Relaxed point defects in Ni8La11Sb11 (C2)

Each is one defect in a periodic cell, named by the atoms that it adds and removes. Nearby atoms may have rearranged, and its site needn't be the most stable one. Unless it was free, the lattice is the bulk crystal's, which may come from another functional.

One interstitial Ni atom (La66Ni49Sb66, charge +4), relaxed in r2SCAN+rVV10:
181
Lattice="-14.6399 -6.5509 0.0105 -4.4051 -6.5509 16.0789 -14.6399 13.1017 0.0105" pbc="T T T"
La -16.693 -1.517 0.684
La -24.007 1.751 0.695
La -9.385 1.757 0.662
La -16.68 5.03 0.687
La -24.026 8.284 0.68
La -16.682 11.583 0.681
Sb -17.013 -4.793 0.839
Sb -9.723 -1.51 0.793
Sb -16.998 1.764 0.825
Sb -24.319 5.031 0.826
Sb -9.679 5.034 0.826
Sb -17.007 8.323 0.821
Ni -11.729 -3.289 1.464
Ni -19.033 -0.012 1.477
Ni -4.446 -0.02 1.536
Ni -26.353 3.26 1.48
Ni -11.709 3.259 1.475
Ni -19.026 6.536 1.471
La -6.704 -1.942 1.816
La -13.955 -5.05 2.059
La -21.274 -1.749 2.081
La -13.953 1.502 2.062
La -21.27 4.757 2.065
La -13.949 8.049 2.067
Sb -13.869 -1.789 2.365
Sb -21.182 1.485 2.38
Sb -6.541 1.495 2.391
Sb -28.503 4.768 2.373
Sb -13.863 4.76 2.369
Sb -21.185 7.995 2.369
Ni -16.104 -3.291 2.934
Ni -8.769 -0.029 2.918
Ni -16.104 3.259 2.941
Ni -23.43 6.525 2.943
Ni -16.076 9.784 2.93
Ni -23.43 -0.019 2.952
Sb -11.016 -5.046 3.484
Sb -18.334 -1.759 3.499
Sb -3.702 -1.759 3.49
Sb -25.658 1.504 3.499
Sb -11.008 1.496 3.487
Sb -18.334 4.783 3.488
La -10.957 -1.769 3.821
Ni -5.987 -0.541 3.761
La -18.26 1.517 3.844
La -25.583 4.781 3.845
La -10.946 4.787 3.841
La -18.266 8.057 3.84
La -18.237 -5.008 3.875
Ni -13.166 -6.539 4.403
Ni -20.487 -3.245 4.412
Ni -5.851 -3.17 4.388
Ni -13.155 0.004 4.403
Ni -20.487 3.288 4.413
Ni -13.166 6.558 4.408
Sb -15.227 -4.784 5.109
La -8.181 -4.805 5.135
Sb -22.568 -1.5 5.117
Sb -7.905 -1.482 5.12
Sb -15.241 1.764 5.105
Sb -22.559 5.042 5.106
Sb -15.247 8.315 5.109
La -15.49 -8.069 5.158
La -15.498 -1.51 5.159
La -22.821 1.765 5.166
La -8.198 1.796 5.178
La -15.501 5.036 5.158
La -12.298 -4.758 6.498
La -19.628 -1.478 6.511
La -4.96 -1.464 6.547
La -26.944 1.788 6.511
La -12.308 1.793 6.504
La -19.619 5.07 6.499
Sb -19.909 -4.742 6.702
Sb -12.577 -1.47 6.686
Sb -19.903 1.808 6.69
Sb -27.221 5.08 6.696
Sb -12.588 5.078 6.688
Sb -19.91 8.377 6.678
Ni -14.621 -3.275 7.312
Ni -21.948 0.002 7.324
Ni -7.325 -0.006 7.329
Ni -29.263 3.273 7.328
Ni -14.627 3.275 7.317
Ni -21.938 6.563 7.309
Sb -9.513 -5.145 8.041
Sb -16.824 -8.428 8.067
La -16.836 -5.072 8.063
Sb -16.842 -1.876 8.057
La -24.163 -1.797 8.072
La -9.537 -1.797 8.083
Sb -24.164 1.401 8.061
Sb -9.53 1.4 8.063
La -16.839 1.478 8.057
Sb -16.844 4.677 8.054
La -24.152 4.752 8.055
La -16.835 8.024 8.057
Ni -11.727 -6.55 8.783
Ni -19.057 -3.276 8.8
Ni -4.412 -3.286 8.784
Ni -26.379 -0.002 8.803
Ni -11.739 -0.002 8.793
Ni -19.057 3.28 8.794
Sb -13.777 -4.747 9.422
Sb -21.104 -1.471 9.431
Sb -6.468 -1.472 9.435
Sb -28.42 1.803 9.431
Sb -13.786 1.803 9.425
Sb -21.092 5.087 9.416
La -14.047 -8.031 9.608
La -21.382 -4.756 9.617
La -6.734 -4.757 9.599
La -14.061 -1.482 9.608
La -21.374 1.791 9.606
La -14.059 5.065 9.608
La -10.86 -4.785 10.942
La -18.186 -8.06 10.956
Sb -11.114 -8.057 10.991
Sb -18.449 -4.782 11.013
Sb -3.805 -4.782 10.999
Sb -25.769 -1.506 11.016
La -18.18 -1.509 10.955
Sb -11.133 -1.505 11.016
La -25.499 1.761 10.958
Sb -18.448 1.772 11.007
La -10.866 1.766 10.958
La -18.177 5.04 10.954
Ni -20.526 -6.54 11.704
Ni -13.197 -3.262 11.698
Ni -20.518 0.011 11.701
Ni -27.838 3.285 11.709
Ni -13.199 3.287 11.699
Ni -20.517 6.565 11.703
La -15.424 -5.032 12.265
La -22.742 -1.765 12.279
La -8.112 -1.762 12.271
La -30.061 1.514 12.279
La -15.424 1.515 12.276
La -22.727 4.783 12.253
Sb -15.362 -8.322 12.615
Sb -22.676 -5.049 12.632
Sb -8.031 -5.049 12.607
Sb -15.355 -1.769 12.622
Sb -22.667 1.506 12.612
Sb -15.354 4.784 12.615
Ni -10.255 -6.564 13.148
Ni -17.586 -9.844 13.164
Ni -17.581 -3.286 13.168
Ni -24.896 -0.014 13.177
Ni -10.265 -0.018 13.174
Ni -17.576 3.264 13.172
Sb -19.837 -8.34 13.742
Sb -12.505 -5.065 13.737
Sb -19.827 -1.783 13.744
Sb -27.146 1.491 13.747
Sb -12.511 1.49 13.745
Sb -19.826 4.767 13.742
La -12.42 -8.322 14.009
La -19.739 -5.045 14.049
La -5.1 -5.047 14.036
La -19.729 1.505 14.043
La -27.056 -1.774 14.053
La -12.421 -1.772 14.051
Ni -14.664 -6.558 14.621
Ni -21.974 -3.289 14.642
Ni -7.343 -3.293 14.636
Ni -29.295 -0.008 14.643
Ni -14.655 -0.016 14.64
Ni -21.966 3.263 14.636
Sb -9.348 -8.056 15.241
Sb -16.703 -11.333 15.282
Sb -24.019 -8.066 15.306
Sb -16.7 -4.785 15.286
Sb -24.012 -1.515 15.294
Sb -16.695 1.767 15.291
La -17.03 -8.066 15.412
La -24.323 -4.794 15.435
La -9.676 -4.801 15.396
La -17.002 -1.516 15.429
La -24.31 1.736 15.41
La -16.998 5.03 15.422

One interstitial Ni atom (La66Ni49Sb66, charge -2), relaxed in r2SCAN+rVV10:
181
Lattice="-14.6399 -6.5509 0.0105 -4.4051 -6.5509 16.0789 -14.6399 13.1017 0.0105" pbc="T T T"
La -16.734 -1.481 0.696
La -24.017 1.74 0.692
La -9.37 1.748 0.674
La -16.69 5.027 0.684
La -24.039 8.29 0.681
La -16.704 11.577 0.688
Sb -16.918 -4.774 0.794
Sb -9.644 -1.527 0.815
Sb -16.982 1.776 0.812
Sb -24.3 5.02 0.824
Sb -9.668 5.027 0.807
Sb -16.986 8.303 0.815
Ni -11.694 -3.293 1.482
Ni -4.44 -0.05 1.471
Ni -19.071 0.007 1.481
Ni -26.359 3.253 1.477
Ni -11.721 3.267 1.467
Ni -19.035 6.534 1.472
La -13.937 -5.094 2.101
La -21.276 -1.769 2.069
La -6.631 -1.779 2.06
La -13.948 1.492 2.071
La -21.27 4.781 2.068
La -13.952 8.046 2.058
Sb -13.892 -1.82 2.285
Sb -6.555 1.487 2.346
Sb -21.196 1.494 2.359
Sb -28.51 4.738 2.362
Sb -13.867 4.76 2.355
Sb -21.197 8.035 2.351
Ni -23.431 -0.018 2.947
Ni -8.789 -0.02 2.929
Ni -16.107 3.256 2.938
Ni -23.429 6.522 2.946
Ni -16.108 9.797 2.94
Ni -16.123 -3.301 2.961
Sb -11 -5.05 3.51
Sb -18.342 -1.777 3.512
Sb -3.692 -1.78 3.497
Sb -25.659 1.5 3.508
Sb -11.007 1.508 3.493
Sb -18.333 4.776 3.499
La -18.26 -5.046 3.805
La -10.972 -1.761 3.812
La -18.27 1.509 3.83
La -25.587 4.782 3.837
La -10.944 4.784 3.826
La -18.27 8.056 3.832
Ni -13.155 -6.575 4.428
Ni -20.487 -3.275 4.405
Ni -5.846 -3.283 4.398
Ni -13.153 0.037 4.444
Ni -20.49 3.276 4.406
Ni -13.168 6.549 4.4
Sb -15.26 -4.802 5.114
La -8.177 -4.799 5.144
Sb -22.568 -1.526 5.108
La -15.482 -1.524 5.123
Sb -7.947 -1.527 5.09
La -8.178 1.748 5.143
Sb -15.259 1.754 5.107
Sb -22.571 5.026 5.103
Sb -15.25 8.299 5.096
La -15.501 -8.081 5.159
La -22.821 1.748 5.159
La -15.501 5.025 5.152
La -12.319 -4.777 6.503
La -19.628 -1.5 6.507
La -5.003 -1.499 6.492
La -26.962 1.774 6.514
La -12.314 1.779 6.501
La -19.635 5.052 6.504
Sb -19.895 -4.764 6.668
Sb -12.576 -1.49 6.677
Sb -19.897 1.785 6.679
Sb -27.216 5.055 6.692
Sb -12.58 5.062 6.675
Sb -19.897 8.336 6.683
Ni -14.627 -3.277 7.312
Ni -21.951 -0.006 7.319
Ni -7.314 -0.006 7.305
Ni -29.273 3.265 7.327
Ni -14.632 3.274 7.316
Ni -21.951 6.537 7.315
Sb -9.524 -5.153 8.045
Sb -16.83 -1.867 8.042
La -9.526 -1.797 8.048
Sb -9.523 1.401 8.047
Sb -16.853 -8.422 8.059
La -16.847 -5.069 8.051
La -24.162 -1.8 8.057
Sb -24.165 1.398 8.058
La -16.847 1.482 8.055
Sb -16.845 4.679 8.055
La -24.165 4.752 8.059
La -16.844 8.032 8.052
Ni -11.739 -6.562 8.786
Ni -19.054 -3.276 8.786
Ni -4.418 -3.279 8.78
Ni -26.376 -0.008 8.798
Ni -11.736 -0.003 8.786
Ni -19.06 3.267 8.789
Sb -13.792 -4.764 9.422
Sb -21.106 -1.487 9.428
Sb -6.47 -1.49 9.414
Sb -28.433 1.783 9.446
Sb -13.786 1.787 9.423
Sb -21.113 5.056 9.418
La -14.059 -8.051 9.598
La -21.368 -4.771 9.596
La -6.732 -4.777 9.591
La -14.043 -1.499 9.6
La -21.373 1.777 9.604
La -14.051 5.052 9.6
La -10.871 -4.795 10.942
La -18.182 -1.525 10.944
La -10.867 1.75 10.949
La -18.205 -8.073 10.973
Sb -11.119 -8.073 10.997
Sb -18.428 -4.795 10.998
Sb -3.788 -4.798 10.976
Sb -25.755 -1.524 11.007
Sb -11.101 -1.523 11
La -25.511 1.752 10.959
Sb -18.437 1.75 11.004
La -18.195 5.023 10.951
Ni -20.54 -6.504 11.649
Ni -13.201 -3.27 11.696
Ni -20.518 0.003 11.701
Ni -27.843 3.278 11.707
Ni -13.197 3.274 11.696
Ni -20.539 6.526 11.666
La -15.412 -5.037 12.276
La -22.737 -1.766 12.275
La -8.075 -1.762 12.279
La -30.071 1.508 12.308
La -15.421 1.506 12.271
La -22.744 4.779 12.274
Sb -15.351 -8.326 12.59
Sb -22.678 -5.043 12.606
Sb -8.051 -5.048 12.583
Sb -15.355 -1.771 12.601
Sb -22.67 1.5 12.605
Sb -15.353 4.773 12.595
Ni -17.567 -9.853 13.152
Ni -10.253 -6.574 13.154
Ni -17.577 -3.291 13.163
Ni -24.892 -0.024 13.169
Ni -10.256 -0.015 13.167
Ni -17.576 3.25 13.164
Sb -12.478 -5.057 13.749
Sb -19.817 -1.793 13.745
Sb -12.496 1.486 13.745
Sb -19.795 -8.368 13.809
Sb -27.137 1.489 13.757
Sb -19.82 4.729 13.753
La -12.415 -8.319 14.032
La -19.737 -5.057 14.029
La -5.114 -5.108 13.981
La -27.051 -1.775 14.045
La -12.414 -1.774 14.034
La -19.735 1.493 14.042
Ni -14.619 -6.542 14.619
Ni -21.97 -3.285 14.633
Ni -7.344 -3.292 14.618
Ni -29.244 -0.056 14.629
Ni -14.652 -0.012 14.627
Ni -21.971 3.25 14.634
Sb -16.765 -11.325 15.313
Sb -24.037 -8.074 15.289
Sb -9.385 -8.077 15.277
Sb -16.704 -4.771 15.289
Sb -24.015 -1.521 15.292
Sb -16.698 1.757 15.285
La -16.947 -8.028 15.411
La -24.313 -4.8 15.424
La -9.643 -4.81 15.424
La -16.995 -1.52 15.416
La -24.315 1.744 15.422
La -16.985 5.029 15.416
Ni -19.054 -9.852 16.02
